Relaxed point defects in CuSnAgZnTe4 (I-4)

Each is one defect in a periodic cell, named by the atoms that it adds and removes. Nearby atoms may have rearranged, and its site needn't be the most stable one. Unless it was free, the lattice is the bulk crystal's, which may come from another functional.

One Zn vacancy (Ag8Cu8Sn8Te32Zn7), relaxed in r2SCAN:
63
Lattice="-12.4882 0 0 0 -12.4882 0 18.7323 18.7323 12.4571" pbc="T T T"
Te -4.74 -7.645 1.541
Te -7.762 -4.828 1.528
Te -4.726 -1.416 1.528
Te -7.748 1.401 1.541
Te 1.52 -7.67 1.555
Te -1.501 -4.84 1.56
Te 1.501 -1.404 1.56
Te -1.52 1.425 1.555
Zn -3.108 -6.256 3.117
Zn 3.134 -6.23 3.111
Ag -6.244 -3.122 3.088
Ag 0 -3.122 3.114
Zn -3.134 -0.014 3.111
Zn 3.108 0.012 3.117
Ag -6.244 3.122 3.114
Ag 0 3.122 3.141
Te -4.547 -4.642 4.674
Te 1.718 -4.623 4.669
Te -1.718 -1.621 4.669
Te 4.547 -1.602 4.674
Te -4.523 1.618 4.687
Te 1.706 1.604 4.701
Te -1.706 4.64 4.701
Te 4.523 4.626 4.687
Cu 3.122 -3.106 6.234
Sn 6.237 0.022 6.247
Sn 6.252 6.223 6.247
Cu 9.366 9.35 6.234
Sn -0.073 0.042 6.262
Cu 9.43 3.047 6.289
Cu 3.058 3.197 6.289
Sn 0.073 6.203 6.262
Te 4.606 1.715 7.802
Te 7.883 4.529 7.802
Te 4.621 7.939 7.788
Te 10.889 7.919 7.778
Te 1.599 10.813 7.778
Te 7.867 10.793 7.788
Te 11.035 1.82 7.866
Te 1.453 4.424 7.866
Ag 3.067 6.16 9.256
Zn 6.244 9.366 9.343
Zn 12.488 9.366 9.327
Ag 9.421 12.572 9.256
Zn 6.244 3.122 9.358
Ag 9.45 6.189 9.43
Ag 3.038 12.544 9.43
Te 11.186 4.575 10.82
Te 13.79 14.157 10.82
Te 4.797 4.721 10.908
Te 7.671 7.743 10.898
Te 13.895 7.728 10.883
Te 4.817 10.989 10.898
Te 11.081 11.005 10.883
Te 7.691 14.011 10.908
Cu 12.414 6.18 12.397
Sn 9.388 9.374 12.439
Sn 15.589 9.359 12.439
Cu 12.563 12.552 12.397
Sn 15.569 15.537 12.424
Sn 9.408 15.683 12.424
Cu 18.716 6.244 12.451
Cu 6.26 12.488 12.451
